Relaxed surfaces of LiCuHfSe3 (Pnma)

Miller indices refer to the conventional cell with roughly a = 12.8 Å, b = 3.8 Å, c = 10.2 Å. A slab's termination, or an adsorbate's site, needn't be the most stable one. Unless it was free, the lattice is the bulk crystal's, which may come from another functional.

A (100) slab (4 Cu, 4 Hf, 4 Li and 12 Se atoms), relaxed in r2SCAN:
24
Lattice="3.7709 0 0 0 10.2549 0 0 0 27.0505" pbc="T T F"
Li 2.828 5.707 8.212
Se 0.943 7.68 8.484
Se 0.943 3.934 8.837
Se 2.828 0.621 8.874
Hf 2.828 8.488 10.225
Cu 0.943 6.048 10.278
Hf 0.943 1.772 10.36
Cu 2.828 4.228 10.439
Se 2.828 6.359 11.801
Se 0.943 9.622 11.766
Se 2.828 2.535 12.116
Li 0.943 4.532 13.021
Li 2.828 9.659 14.029
Se 0.943 7.663 14.935
Se 0.943 1.231 15.25
Se 2.828 4.495 15.284
Cu 0.943 9.356 16.611
Hf 2.828 6.9 16.691
Cu 2.828 0.92 16.773
Hf 0.943 3.36 16.825
Se 0.943 5.749 18.176
Se 2.828 9.061 18.213
Se 2.828 2.553 18.567
Li 0.943 0.58 18.838
